Relaxed point defects in BaLu2O4 (Cmcm)

Each is one defect in a periodic cell, named by the atoms that it adds and removes. Nearby atoms may have rearranged, and its site needn't be the most stable one. Unless it was free, the lattice is the bulk crystal's, which may come from another functional.

O in place of one Lu atom (Ba10Lu19O41, charge -3), loosely relaxed in r2SCAN:
70
Lattice="-8.399 -5.5371 0 8.399 -5.5371 0 0 0 11.287" pbc="T T T"
Lu 3.184 -7.05 0.737
Lu -3.159 -7.045 0.747
Lu -1.717 -1.466 0.746
Lu 1.737 -1.468 0.75
O -1.924 -8.715 1.136
O 1.927 -8.704 1.134
O -3.382 -2.861 1.118
O 0.005 -2.876 1.122
O 3.397 -2.861 1.121
O -0.059 -6.077 1.713
Ba 0.002 -9.466 2.578
Ba -1.668 -4.314 2.729
Ba 1.661 -4.341 2.71
O -6.744 -6.256 2.801
O -3.295 -6.329 2.821
O 3.299 -6.337 2.816
O 6.748 -6.262 2.801
Ba -5.002 -4.339 2.819
Ba 5.003 -4.341 2.828
O -0.001 -6.291 3.164
O -1.666 -8.423 4.548
O 1.671 -8.423 4.548
O -3.354 -2.862 4.487
O 0.002 -2.9 4.473
O 3.354 -2.864 4.483
Lu -3.346 -7.047 4.846
Lu 3.35 -7.045 4.847
Lu -1.657 -1.47 4.802
Lu 1.661 -1.476 4.798
Lu 0.003 -7.064 5.061
O -5.028 -5.544 5.615
O 5.032 -5.544 5.62
O -1.686 -5.556 5.735
O 1.689 -5.557 5.734
O 0 -0.034 5.67
Lu -3.355 -4.052 6.41
Lu 0.002 -4.035 6.442
Lu 3.358 -4.05 6.411
Lu -1.685 -9.633 6.456
Lu 1.689 -9.638 6.454
O -3.349 -8.205 6.78
O 3.351 -8.205 6.779
O -1.678 -2.656 6.756
O 1.682 -2.655 6.756
O 0.003 -8.255 6.861
O -6.696 -4.889 8.424
O 6.702 -4.89 8.424
O 3.41 -4.751 8.414
O -3.408 -4.75 8.411
Ba -5.021 -6.815 8.481
Ba 5.027 -6.815 8.483
Ba -1.668 -6.742 8.531
Ba 1.674 -6.747 8.535
O 0.007 -4.722 8.49
Ba 0.003 -1.353 8.526
O 0.003 -8.32 9.963
O 3.291 -8.151 10.07
O -3.28 -8.149 10.075
O -1.675 -2.667 10.143
O 1.687 -2.667 10.145
Lu -1.629 -9.586 10.465
Lu 1.638 -9.583 10.467
Lu -3.412 -4.033 10.474
Lu 3.424 -4.032 10.478
Lu 0.003 -4.226 10.643
O -1.91 -5.443 11.068
O 1.922 -5.435 11.101
O -5.046 -5.593 11.203
O 5.054 -5.597 11.202
O 0.007 -0.023 11.23

O in place of one Lu atom (Ba10Lu19O41, charge -5), loosely relaxed in r2SCAN:
70
Lattice="-8.399 -5.5371 0 8.399 -5.5371 0 0 0 11.287" pbc="T T T"
Lu 3.194 -7.054 0.712
Lu -1.69 -1.504 0.718
Lu 1.876 -1.447 0.715
Lu -2.526 -7.125 1.049
O -1.881 -9.106 1.106
O 1.881 -8.673 1.079
O -3.381 -2.867 1.104
O 0.02 -2.898 1.089
O 3.476 -2.848 1.161
Ba 0.021 -9.714 2.534
O -0.763 -6.841 2.457
Ba 1.661 -4.257 2.654
O 3.204 -6.372 2.808
O -6.706 -6.275 2.758
O -3.451 -6.281 2.823
O 6.692 -6.321 2.765
Ba -1.603 -4.366 2.844
Ba -4.999 -4.262 2.812
Ba 4.938 -4.432 2.856
O 1.635 -8.405 4.425
O 0.273 -5.207 4.441
O -0.032 -2.679 4.446
O -1.906 -8.57 4.452
Lu -0.189 -7.18 4.527
O -3.379 -2.869 4.487
O 3.268 -2.919 4.487
Lu -3.452 -7.054 4.83
Lu -1.723 -1.446 4.81
Lu 1.647 -1.432 4.793
Lu 3.283 -7.013 4.905
O -0.021 -11.048 5.62
O -5.135 -5.531 5.605
O 5.079 -5.543 5.629
O -2.026 -5.63 5.714
O 2.131 -5.653 6.108
Lu 0.048 -4.114 6.225
Lu -1.702 -9.607 6.397
Lu 1.607 -9.585 6.391
Lu -3.387 -4.075 6.402
Lu 3.385 -4.022 6.498
O -0.066 -8.171 6.661
O -1.681 -2.711 6.709
O 1.668 -2.66 6.733
O 3.301 -8.252 6.765
O -3.326 -8.161 6.816
O 6.721 -4.958 8.349
Ba -1.65 -6.736 8.435
O -6.744 -4.879 8.358
O 0.019 -4.717 8.413
Ba 0.012 -1.416 8.425
Ba -5.005 -6.79 8.52
Ba 5.017 -6.847 8.452
Ba 1.689 -6.697 8.462
O -3.399 -4.741 8.45
O 3.491 -4.689 8.528
O -0.031 -8.309 9.901
O 3.32 -8.158 10.047
O -1.669 -2.675 10.099
O 1.742 -2.654 10.134
O -3.165 -8.107 10.164
Lu -1.612 -9.647 10.351
Lu 1.641 -9.569 10.408
Lu 0.046 -4.164 10.55
Lu -3.399 -4.094 10.519
Lu 3.52 -4.001 10.568
O 5.015 -5.672 11.141
O -5.137 -5.498 11.084
O -1.761 -5.394 11.184
O 1.895 -5.382 11.219
O 0.041 -0.055 11.171

O in place of one Lu atom (Ba10Lu19O41, charge -2, atomic moments summing to 0.9 μB), loosely relaxed in r2SCAN:
70
Lattice="-8.399 -5.5371 0 8.399 -5.5371 0 0 0 11.287" pbc="T T T"
Lu -1.716 -1.458 0.733
Lu 1.722 -1.457 0.734
Lu -3.191 -7.054 0.766
Lu 3.199 -7.055 0.766
O -3.375 -2.856 1.141
O 0.002 -2.886 1.134
O 3.381 -2.854 1.141
O -1.903 -8.685 1.154
O 1.905 -8.682 1.154
O -0.019 -6.234 1.604
Ba 0.003 -9.567 2.591
Ba -1.681 -4.222 2.738
Ba 1.688 -4.224 2.733
O -6.737 -6.29 2.802
O -3.243 -6.292 2.829
O 3.253 -6.294 2.829
O 6.743 -6.291 2.802
Ba -5.02 -4.349 2.816
Ba 5.026 -4.349 2.819
O 0.015 -6.425 2.958
O -1.652 -8.409 4.532
O 1.659 -8.411 4.532
O -3.349 -2.871 4.477
O 0.002 -2.903 4.476
O 3.353 -2.871 4.476
Lu -3.348 -7.043 4.84
Lu 3.353 -7.043 4.841
Lu -1.657 -1.467 4.817
Lu 1.661 -1.469 4.816
Lu 0.004 -7.085 5.051
O -5.031 -5.541 5.612
O 5.037 -5.54 5.613
O -1.66 -5.553 5.668
O 1.665 -5.554 5.668
O 0.002 -0.023 5.66
Lu -3.351 -4.051 6.42
Lu 3.356 -4.05 6.42
Lu 0.002 -4.043 6.442
Lu -1.691 -9.63 6.455
Lu 1.697 -9.633 6.454
O -3.352 -8.205 6.767
O 0.004 -8.228 6.835
O 3.357 -8.205 6.768
O -1.677 -2.659 6.754
O 1.682 -2.659 6.754
O -6.697 -4.867 8.427
O 6.7 -4.867 8.427
O -3.389 -4.757 8.427
O 3.391 -4.758 8.427
Ba -5.024 -6.814 8.484
Ba -1.671 -6.762 8.54
Ba 1.675 -6.764 8.54
Ba 5.028 -6.813 8.485
O 0.003 -4.744 8.485
Ba 0.002 -1.331 8.515
O 0.002 -8.302 9.984
O -3.303 -8.154 10.092
O 3.307 -8.154 10.092
O -1.673 -2.673 10.143
O 1.678 -2.673 10.145
Lu -1.633 -9.571 10.48
Lu 1.638 -9.569 10.481
Lu -3.412 -4.035 10.495
Lu 3.417 -4.035 10.496
Lu 0.002 -4.198 10.621
O -5.047 -5.587 11.216
O 5.049 -5.589 11.216
O -1.89 -5.431 11.176
O 1.892 -5.428 11.187
O 0.003 -0.023 11.235

O in place of one Lu atom (Ba10Lu19O41, charge -4, atomic moments summing to 0.8 μB), loosely relaxed in r2SCAN:
70
Lattice="-8.399 -5.5371 0 8.399 -5.5371 0 0 0 11.287" pbc="T T T"
Lu 3.204 -7.042 0.727
Lu -1.7 -1.483 0.717
Lu 1.832 -1.43 0.693
Lu -2.831 -7.155 0.864
O -1.899 -9.006 1.083
O 1.867 -8.654 1.11
O -3.382 -2.859 1.107
O 0.019 -2.89 1.082
O 3.519 -2.775 1.111
Ba 0.002 -9.718 2.535
O -0.94 -6.87 2.533
Ba 1.719 -4.171 2.665
O -6.678 -6.285 2.757
O -3.317 -6.334 2.838
O 3.207 -6.344 2.812
O 6.703 -6.31 2.768
Ba -4.989 -4.293 2.798
Ba -1.617 -4.304 2.799
Ba 4.965 -4.412 2.85
O 0.254 -5.218 4.324
O 1.622 -8.409 4.429
O -0.013 -2.681 4.439
O -1.848 -8.56 4.481
O -3.37 -2.883 4.472
O 3.302 -2.907 4.489
Lu -0.163 -7.176 4.713
Lu -1.711 -1.454 4.812
Lu 1.659 -1.428 4.805
Lu -3.427 -7.068 4.887
Lu 3.289 -7.02 4.887
O -0.006 -11.053 5.631
O -5.098 -5.537 5.602
O 5.076 -5.549 5.621
O -1.956 -5.659 5.774
O 2.068 -5.656 6.062
Lu 0.061 -4.138 6.18
Lu -1.696 -9.639 6.42
Lu 1.632 -9.599 6.411
Lu -3.363 -4.076 6.406
Lu 3.38 -4.049 6.493
O -0.05 -8.186 6.712
O -1.663 -2.723 6.694
O 1.681 -2.677 6.715
O 3.317 -8.252 6.754
O -3.326 -8.187 6.818
Ba 5.018 -6.863 8.45
Ba -1.647 -6.716 8.443
O 6.723 -4.975 8.364
O -6.739 -4.881 8.376
O 0.028 -4.711 8.406
Ba 0.019 -1.439 8.406
Ba -5.011 -6.785 8.502
Ba 1.683 -6.709 8.46
O -3.406 -4.732 8.452
O 3.477 -4.72 8.518
O -0.021 -8.306 9.912
O 3.31 -8.15 10.062
O -3.197 -8.128 10.103
O -1.667 -2.674 10.109
O 1.735 -2.66 10.129
Lu -1.595 -9.646 10.352
Lu 1.646 -9.557 10.422
Lu 0.037 -4.164 10.537
Lu -3.397 -4.077 10.516
Lu 3.496 -4.022 10.545
O 5.013 -5.661 11.149
O -5.105 -5.504 11.124
O -1.792 -5.416 11.189
O 0.037 -0.043 11.192
O 1.883 -5.37 11.255

Ba in place of one O atom (Ba11Lu20O39, charge +2), loosely relaxed in r2SCAN:
70
Lattice="-8.399 -5.5371 0 8.399 -5.5371 0 0 0 11.287" pbc="T T T"
O -5.028 -5.513 0.044
O 5.033 -5.512 0.045
Lu -0.001 -7.041 0.735
Lu -3.354 -7.015 0.819
Lu 3.354 -7.015 0.82
Lu -1.675 -1.455 0.795
Lu 1.673 -1.454 0.794
O -1.659 -8.435 1.136
O 1.66 -8.435 1.136
O -3.367 -2.864 1.172
O 3.368 -2.863 1.171
O 0 -2.847 1.17
O -6.713 -6.263 2.825
O 0.001 -6.29 2.755
O 6.713 -6.262 2.826
Ba -5.019 -4.316 2.796
Ba -1.692 -4.269 2.759
Ba 1.694 -4.269 2.76
Ba 5.019 -4.314 2.796
Ba 0 -9.826 2.88
O -3.302 -6.323 2.859
O 3.305 -6.322 2.859
O -0.001 -2.968 4.461
O -3.355 -2.923 4.478
O 3.358 -2.925 4.477
O -1.534 -8.451 4.747
O 1.535 -8.45 4.747
Lu 0.001 -6.884 4.694
Lu -1.637 -1.563 4.788
Lu 1.64 -1.564 4.788
Lu -3.339 -7.07 4.879
Lu 3.341 -7.069 4.879
O -4.883 -5.618 5.591
O 4.879 -5.616 5.595
O 0 -0.076 5.604
O -1.635 -5.583 5.683
O 1.633 -5.58 5.679
Lu -6.34 -4.336 6.316
Lu 6.341 -4.336 6.316
Lu -3.244 -4.038 6.406
Lu 3.246 -4.038 6.407
Lu 0.001 -4.068 6.454
O 3.424 -8.254 6.77
O -3.424 -8.25 6.772
O -1.654 -2.635 6.762
O 1.654 -2.635 6.762
Ba -0.002 -8.599 7.641
O -6.717 -4.805 8.416
O 6.716 -4.807 8.418
Ba -5.051 -6.876 8.495
Ba 5.045 -6.881 8.495
O -3.465 -4.645 8.476
O 0 -4.63 8.513
O 3.467 -4.646 8.477
Ba 0.001 -1.309 8.462
Ba -1.842 -6.468 8.616
Ba 1.845 -6.466 8.627
O 0.001 -8.221 10.074
O -3.347 -8.163 10.184
O 3.348 -8.163 10.185
O -1.698 -2.63 10.179
O 1.699 -2.631 10.179
Lu -1.727 -9.604 10.531
Lu 1.728 -9.604 10.531
Lu -3.386 -4.005 10.555
Lu 0 -3.991 10.56
Lu 3.387 -4.005 10.555
O 0 -11.065 11.282
O -1.678 -5.533 11.274
O 1.68 -5.533 11.274

Ba in place of one O atom (Ba11Lu20O39, charge +4), loosely relaxed in r2SCAN:
70
Lattice="-8.399 -5.5371 0 8.399 -5.5371 0 0 0 11.287" pbc="T T T"
O -5.034 -5.541 0.038
O 5.032 -5.518 0.029
O 8.384 -5.545 0.012
Lu 0.068 -7.099 0.095
Lu -3.409 -7.016 0.73
Lu 1.66 -1.495 0.744
Lu -1.711 -1.434 0.7
Lu 3.305 -7.016 0.805
O -1.56 -8.317 1.092
O 1.509 -8.324 1.114
O -0.016 -2.873 1.121
O -3.421 -2.844 1.137
O 3.37 -2.88 1.159
Ba 0.026 -10.05 2.82
Ba -0.65 -6.817 2.821
O -6.672 -6.372 2.82
O 6.674 -6.408 2.821
O -3.098 -6.266 2.82
O 3.161 -6.222 2.82
Ba -5.054 -4.34 2.821
Ba 5.038 -4.348 2.821
Ba 1.711 -4.076 2.82
Ba -1.789 -3.811 2.821
O -1.559 -8.318 4.549
O 1.509 -8.324 4.526
O -0.016 -2.873 4.521
O 3.37 -2.88 4.482
O -3.42 -2.844 4.505
Lu 3.306 -7.016 4.836
Lu -3.408 -7.016 4.91
Lu 1.661 -1.494 4.896
Lu -1.711 -1.434 4.941
Lu 0.069 -7.098 5.546
O -5.034 -5.541 5.602
O 5.032 -5.518 5.613
O 8.384 -5.545 5.629
O -1.628 -5.561 5.665
O 1.662 -5.552 5.73
Lu 3.352 -4.059 6.433
Lu -3.385 -4.033 6.436
Lu -1.734 -9.656 6.491
Lu 1.719 -9.686 6.483
Lu -0.02 -3.999 6.47
O 3.307 -8.212 6.747
O -3.34 -8.196 6.754
O 1.686 -2.654 6.783
O -1.711 -2.646 6.789
O 0.005 -8.363 7.072
Ba -5.038 -6.868 8.464
Ba 5.015 -6.849 8.465
Ba -1.779 -6.733 8.466
Ba 1.783 -6.744 8.464
O -6.674 -4.894 8.464
O -0.01 -4.852 8.465
O 6.659 -4.878 8.464
O -3.414 -4.746 8.465
O 3.404 -4.74 8.464
Ba -0.008 -1.269 8.464
O 0.005 -8.364 9.856
O 1.685 -2.654 10.145
O -1.711 -2.647 10.14
O -3.34 -8.198 10.175
O 3.306 -8.213 10.183
Lu -1.734 -9.657 10.437
Lu 1.719 -9.687 10.446
Lu 3.351 -4.06 10.495
Lu -3.384 -4.033 10.494
Lu -0.02 -3.999 10.459
O 1.661 -5.553 11.198
O -1.628 -5.561 11.265

Ba in place of one O atom (Ba11Lu20O39, charge -2), loosely relaxed in r2SCAN:
70
Lattice="-8.399 -5.5371 0 8.399 -5.5371 0 0 0 11.287" pbc="T T T"
O -8.382 -5.542 0.035
O -1.65 -5.514 0.038
O 5.01 -5.524 0.029
O -5.009 -5.524 0.058
O 1.678 -5.494 0.084
Lu -3.353 -7.016 0.788
Lu 3.365 -7.004 0.805
Lu -1.669 -1.464 0.785
Lu 1.686 -1.485 0.793
Lu 0.033 -6.992 0.89
O -1.67 -8.421 1.147
O 1.731 -8.444 1.237
O -3.351 -2.874 1.167
O 0.005 -2.87 1.163
O 3.369 -2.879 1.156
Ba 0.016 -9.841 2.84
O -6.703 -6.304 2.818
O -3.326 -6.311 2.818
O 3.359 -6.266 2.81
O 6.722 -6.294 2.804
Ba -5.009 -4.306 2.826
Ba -1.663 -4.288 2.841
Ba 1.691 -4.271 2.841
Ba 5.04 -4.278 2.801
O 0.025 -6.282 2.907
O -3.359 -2.907 4.443
O 1.692 -8.467 4.477
O -1.663 -8.45 4.47
O 0.015 -2.917 4.471
O 3.375 -2.909 4.47
Lu 3.357 -7.012 4.819
Lu -1.66 -1.506 4.812
Lu 1.677 -1.505 4.84
Lu -3.338 -7.031 4.859
Lu 0.006 -7.04 4.91
O 4.953 -5.549 5.52
O -4.96 -5.567 5.587
O -1.693 -5.492 5.579
O 1.682 -5.522 5.621
O 0.02 -0.057 5.576
Lu -1.839 -9.769 6.204
Lu 1.867 -9.677 6.29
Lu 0.007 -4.081 6.384
Lu -3.318 -4.041 6.361
Lu 3.354 -4.049 6.396
O 3.395 -8.187 6.708
O -1.669 -2.651 6.743
O -3.372 -8.195 6.76
O 1.677 -2.648 6.761
Ba -0.244 -8.839 8.189
Ba 1.735 -6.593 8.393
O 6.496 -5.048 8.367
Ba -0.022 -1.361 8.447
Ba 4.965 -6.938 8.462
Ba -5.055 -6.845 8.454
Ba -1.879 -6.47 8.511
O -6.666 -4.869 8.463
O 3.383 -4.692 8.462
O -3.487 -4.566 8.464
O -0.012 -4.64 8.483
O -3.379 -8.174 10.178
O 3.353 -8.186 10.206
O -1.677 -2.657 10.179
O 1.688 -2.644 10.169
O 0.2 -8.077 10.369
Lu 3.379 -4.051 10.516
Lu -1.718 -9.602 10.573
Lu 1.753 -9.6 10.606
Lu 0.024 -4.051 10.559
Lu -3.36 -4.03 10.554

Ba in place of one O atom (Ba11Lu20O39, charge +3, atomic moments summing to 0.6 μB), loosely relaxed in r2SCAN:
70
Lattice="-8.399 -5.5371 0 8.399 -5.5371 0 0 0 11.287" pbc="T T T"
O -5.034 -5.528 0.035
O 5.018 -5.521 0.018
O 8.387 -5.542 0.009
Lu 0.049 -7.064 0.084
Lu -3.386 -7.013 0.734
Lu 1.67 -1.495 0.747
Lu -1.713 -1.445 0.712
Lu 3.31 -7.01 0.794
O -1.575 -8.348 1.038
O 1.499 -8.312 1.107
O -0.019 -2.851 1.117
O 3.381 -2.869 1.138
O -3.422 -2.847 1.122
Ba 0.013 -10.123 2.82
Ba -0.521 -6.945 2.82
O -6.64 -6.374 2.821
O 6.65 -6.407 2.821
O -3.08 -6.3 2.819
O 3.178 -6.243 2.821
Ba -5.055 -4.326 2.821
Ba 5.036 -4.328 2.821
Ba 1.712 -4.103 2.821
Ba -1.78 -3.901 2.819
O 1.499 -8.313 4.535
O -0.02 -2.851 4.526
O 3.382 -2.869 4.502
O -3.422 -2.848 4.52
O -1.574 -8.348 4.603
Lu 3.309 -7.011 4.847
Lu -3.384 -7.012 4.905
Lu 1.671 -1.495 4.895
Lu -1.714 -1.446 4.93
Lu 0.05 -7.063 5.558
O -5.034 -5.528 5.606
O 5.017 -5.521 5.624
O 8.386 -5.541 5.631
O -1.648 -5.553 5.709
O 1.674 -5.543 5.748
Lu -3.391 -4.035 6.439
Lu 3.356 -4.048 6.44
Lu 1.704 -9.674 6.477
Lu -1.735 -9.65 6.485
Lu -0.02 -3.989 6.463
O -3.345 -8.188 6.775
O 3.299 -8.208 6.754
O -1.713 -2.644 6.792
O 1.683 -2.647 6.789
O -0.002 -8.355 7.074
Ba -5.044 -6.856 8.465
Ba 5.012 -6.844 8.464
Ba -1.787 -6.727 8.464
Ba 1.781 -6.738 8.465
O -6.683 -4.881 8.465
O 6.661 -4.886 8.464
O -0.01 -4.832 8.465
O -3.422 -4.743 8.465
O 3.404 -4.74 8.464
Ba -0.011 -1.263 8.463
O -0.002 -8.355 9.855
O -1.713 -2.644 10.137
O 1.683 -2.647 10.14
O -3.345 -8.191 10.153
O 3.299 -8.206 10.175
Lu -1.734 -9.652 10.442
Lu 1.704 -9.674 10.451
Lu -3.391 -4.034 10.49
Lu -0.02 -3.99 10.468
Lu 3.355 -4.049 10.489
O -1.65 -5.554 11.221
O 1.674 -5.545 11.179

Ba in place of one O atom (Ba11Lu20O39, charge -1, atomic moments summing to 0.7 μB), loosely relaxed in r2SCAN:
70
Lattice="-8.399 -5.5371 0 8.399 -5.5371 0 0 0 11.287" pbc="T T T"
O -1.658 -5.519 0.032
O 5.035 -5.516 0.037
O 0.005 -0.003 0.036
O -5.011 -5.525 0.055
O 1.685 -5.505 0.057
Lu -3.352 -7.013 0.79
Lu 3.367 -7.005 0.803
Lu -1.667 -1.476 0.793
Lu 1.684 -1.485 0.796
Lu 0.026 -6.996 0.882
O -1.676 -8.428 1.159
O 1.727 -8.436 1.224
O -3.353 -2.873 1.163
O 0.007 -2.874 1.165
O 3.37 -2.874 1.151
Ba 0.011 -9.834 2.84
O -6.707 -6.292 2.818
O -3.33 -6.312 2.819
O 3.352 -6.275 2.812
O 6.719 -6.283 2.81
Ba -5.009 -4.301 2.821
Ba -1.672 -4.288 2.833
Ba 1.687 -4.272 2.833
Ba 5.03 -4.279 2.803
O 0.016 -6.273 2.897
O -1.65 -8.462 4.499
O 1.662 -8.466 4.512
O -3.361 -2.892 4.451
O 0.008 -2.906 4.468
O 3.363 -2.896 4.468
Lu 3.345 -7.014 4.823
Lu -1.661 -1.514 4.809
Lu 1.669 -1.505 4.829
Lu -3.341 -7.03 4.854
Lu -0.002 -7.022 4.889
O 4.932 -5.545 5.534
O -4.953 -5.562 5.582
O -1.699 -5.491 5.578
O 1.681 -5.516 5.614
O 0.007 -0.019 5.595
Lu -1.895 -9.779 6.231
Lu 1.908 -9.705 6.298
Lu 0.004 -4.076 6.387
Lu -3.308 -4.033 6.367
Lu 3.322 -4.042 6.39
O -3.387 -8.204 6.75
O 3.394 -8.19 6.72
O -1.667 -2.644 6.745
O 1.667 -2.64 6.757
Ba -0.162 -8.875 8.165
Ba 1.765 -6.561 8.436
O 6.512 -5.019 8.372
Ba -5.04 -6.86 8.46
Ba 4.981 -6.931 8.469
Ba -1.846 -6.49 8.45
O -6.63 -4.893 8.459
O 3.396 -4.68 8.461
O -3.46 -4.594 8.46
O -0.007 -4.644 8.479
Ba -0.014 -1.365 8.457
O -3.355 -8.179 10.172
O 3.349 -8.187 10.201
O -1.677 -2.659 10.179
O 1.691 -2.649 10.172
O 0.134 -8.109 10.366
Lu -3.358 -4.033 10.547
Lu 3.377 -4.042 10.518
Lu -1.728 -9.599 10.581
Lu 1.757 -9.605 10.611
Lu 0.018 -4.05 10.555

Ba in place of one Lu atom (Ba11Lu19O40, charge -1), loosely relaxed in r2SCAN:
70
Lattice="-8.399 -5.5371 0 8.399 -5.5371 0 0 0 11.287" pbc="T T T"
Lu -3.367 -7.047 0.741
Lu 3.369 -7.047 0.742
Lu -1.681 -1.483 0.752
Lu 1.682 -1.482 0.75
O -1.886 -8.651 1.148
Ba 0.004 -6.94 1.055
O -3.353 -2.868 1.103
O 0.001 -2.909 1.127
O 3.357 -2.866 1.102
O 1.89 -8.65 1.152
Ba 0.004 -9.875 2.812
O -6.714 -6.326 2.817
O -3.276 -6.313 2.791
O 3.284 -6.314 2.793
O 6.72 -6.325 2.817
Ba -5.005 -4.329 2.826
Ba 5.008 -4.327 2.827
Ba -1.719 -4.172 2.846
Ba 1.725 -4.175 2.844
O 0.004 -5.906 3.28
O -1.64 -8.415 4.501
O 1.645 -8.415 4.502
O -3.375 -2.852 4.51
O 3.379 -2.852 4.51
O 0.003 -2.835 4.522
Lu -3.32 -7.021 4.839
Lu 3.326 -7.02 4.841
Lu -1.689 -1.464 4.874
Lu 1.695 -1.463 4.874
Lu 0.003 -7.008 5.008
O 0.002 -11.064 5.622
O -5.033 -5.528 5.62
O 5.041 -5.528 5.622
O -1.724 -5.543 5.755
O 1.727 -5.543 5.755
Lu -1.679 -9.588 6.445
Lu 1.684 -9.59 6.445
Lu -3.368 -4.052 6.428
Lu 3.372 -4.054 6.427
Lu 0.002 -4.037 6.42
O -3.334 -8.186 6.771
O 3.338 -8.186 6.772
O -1.683 -2.648 6.78
O 1.689 -2.649 6.779
O 0.004 -8.233 6.874
O 6.695 -4.85 8.427
O -6.692 -4.849 8.429
O -3.388 -4.764 8.438
O 3.392 -4.763 8.437
Ba 0.005 -1.259 8.45
Ba -5.016 -6.808 8.454
Ba -1.676 -6.763 8.495
Ba 1.682 -6.763 8.498
Ba 5.015 -6.809 8.454
O 0.002 -4.755 8.452
O 0.001 -8.32 10.061
O -3.32 -8.177 10.093
O 3.325 -8.179 10.094
O -1.667 -2.643 10.116
O 1.671 -2.644 10.117
Lu -1.68 -9.616 10.47
Lu 1.683 -9.616 10.474
Lu -3.379 -4.051 10.468
Lu 3.383 -4.05 10.467
Lu 0 -4.04 10.477
O -5.043 -5.598 11.235
O 5.048 -5.598 11.234
O -1.844 -5.458 11.162
O 1.854 -5.458 11.168
O 0.001 -0.045 11.27

Lu in place of one O atom (Ba10Lu21O39, charge +1), relaxed in r2SCAN:
70
Lattice="-8.399 -5.5371 0 8.399 -5.5371 0 0 0 11.287" pbc="T T T"
O -1.627 -5.415 0.004
O -4.861 -5.404 0.059
O 4.85 -5.394 0.064
Lu 0.001 -6.954 0.784
Lu -3.367 -6.906 0.822
Lu 3.362 -6.913 0.809
Lu 1.785 -1.454 0.946
Lu -1.788 -1.47 0.987
O 3.396 -2.844 1.145
O -1.696 -8.3 1.168
O 1.694 -8.305 1.154
O -3.401 -2.854 1.154
O 0 -2.76 1.156
Ba 0.012 -9.812 2.78
Ba -1.673 -4.33 2.82
Ba 1.686 -4.323 2.811
Ba -5.038 -4.23 2.789
Ba 5.046 -4.233 2.792
O -3.365 -6.281 2.883
O 0.009 -6.312 2.856
O 3.372 -6.288 2.875
O -6.68 -6.235 2.891
O 6.698 -6.224 2.91
O -3.406 -2.944 4.479
O 0.009 -2.923 4.511
O 3.439 -2.943 4.47
O -1.67 -8.529 4.568
O 1.69 -8.533 4.562
Lu 0.014 -7.161 4.832
Lu -1.741 -1.54 4.823
Lu 1.775 -1.543 4.8
Lu -3.312 -7.082 4.882
Lu 3.336 -7.085 4.876
O -1.655 -5.655 5.644
O 1.672 -5.669 5.641
O -5.068 -5.638 5.74
O 5.09 -5.638 5.735
O 0.007 -0.058 5.673
Lu 0.012 -4.304 6.242
Lu -3.44 -4.114 6.427
Lu 3.485 -4.127 6.426
Lu -1.625 -9.649 6.518
Lu 1.652 -9.648 6.519
O 1.822 -2.865 6.618
O -1.787 -2.82 6.666
O -3.289 -8.257 6.845
O 3.313 -8.259 6.842
O 0.012 -8.241 6.85
Ba 0.076 -1.738 7.693
O 0.008 -4.648 8.404
Ba -5.045 -6.774 8.486
Ba 5.068 -6.796 8.472
Ba -1.664 -6.716 8.47
Ba 1.68 -6.714 8.472
O -3.374 -4.752 8.498
O 3.393 -4.754 8.497
O -6.947 -4.977 8.654
O 6.935 -4.964 8.669
Lu -0.072 -0.542 10.012
O -3.446 -8.059 10.144
O 3.446 -8.071 10.138
O -1.524 -2.353 10.14
O 1.508 -2.355 10.121
O -0.01 -8.184 10.182
Lu -3.327 -4.001 10.521
Lu 3.314 -3.998 10.517
Lu -0.003 -3.946 10.5
Lu -1.85 -9.392 10.599
Lu 1.819 -9.406 10.57
O 1.626 -5.414 11.282

Lu in place of one O atom (Ba10Lu21O39, charge +3), loosely relaxed in r2SCAN:
70
Lattice="-8.399 -5.5371 0 8.399 -5.5371 0 0 0 11.287" pbc="T T T"
O 0.001 -11.048 0.033
O -5.024 -5.521 0.033
O 5.024 -5.521 0.032
Lu -3.379 -6.996 0.79
Lu 0 -6.998 0.826
Lu 3.38 -6.997 0.79
Lu -1.661 -1.51 0.818
Lu 1.661 -1.509 0.818
O -3.356 -2.874 1.138
O 3.356 -2.874 1.138
O -1.676 -8.405 1.155
O 1.677 -8.405 1.154
O 0 -2.896 1.153
Ba 0.001 -9.833 2.817
O -6.713 -6.271 2.818
O -3.351 -6.288 2.808
O 0.001 -6.302 2.843
O 3.353 -6.288 2.808
O 6.715 -6.27 2.818
Ba -5.013 -4.279 2.803
Ba -1.677 -4.299 2.817
Ba 1.678 -4.299 2.817
Ba 5.014 -4.278 2.805
O -1.666 -8.408 4.484
O 1.667 -8.408 4.486
O -3.351 -2.881 4.485
O 0 -2.905 4.477
O 3.352 -2.881 4.485
Lu -3.377 -6.999 4.824
Lu 0 -7.002 4.838
Lu 3.377 -6.999 4.824
Lu -1.66 -1.527 4.806
Lu 1.661 -1.526 4.807
O 0 -11.048 5.632
O -4.999 -5.545 5.582
O -1.677 -5.535 5.648
O 5 -5.544 5.583
O 1.679 -5.537 5.65
Lu -1.883 -9.657 6.174
Lu 1.884 -9.657 6.175
Lu 0 -4.082 6.383
Lu -3.303 -4.019 6.406
Lu 3.304 -4.021 6.404
O -3.368 -8.199 6.749
O 3.369 -8.198 6.748
O -1.666 -2.647 6.773
O 1.667 -2.648 6.772
Lu 0.001 -9.15 8.349
O -6.736 -4.74 8.447
O 6.738 -4.741 8.447
Ba -5.058 -6.822 8.465
Ba 5.056 -6.82 8.465
Ba -1.79 -6.597 8.481
Ba 1.789 -6.596 8.48
O -3.42 -4.728 8.455
O -0.001 -4.725 8.462
O 3.418 -4.725 8.455
Ba 0.001 -1.462 8.462
O 0 -8.184 10.144
O -1.671 -2.647 10.147
O 1.672 -2.647 10.148
O -3.357 -8.192 10.158
O 3.358 -8.191 10.158
Lu 0 -4.074 10.542
Lu -3.328 -4.019 10.51
Lu 3.328 -4.019 10.511
Lu -1.822 -9.628 10.707
Lu 1.823 -9.628 10.707
O -1.669 -5.534 11.276
O 1.67 -5.535 11.275
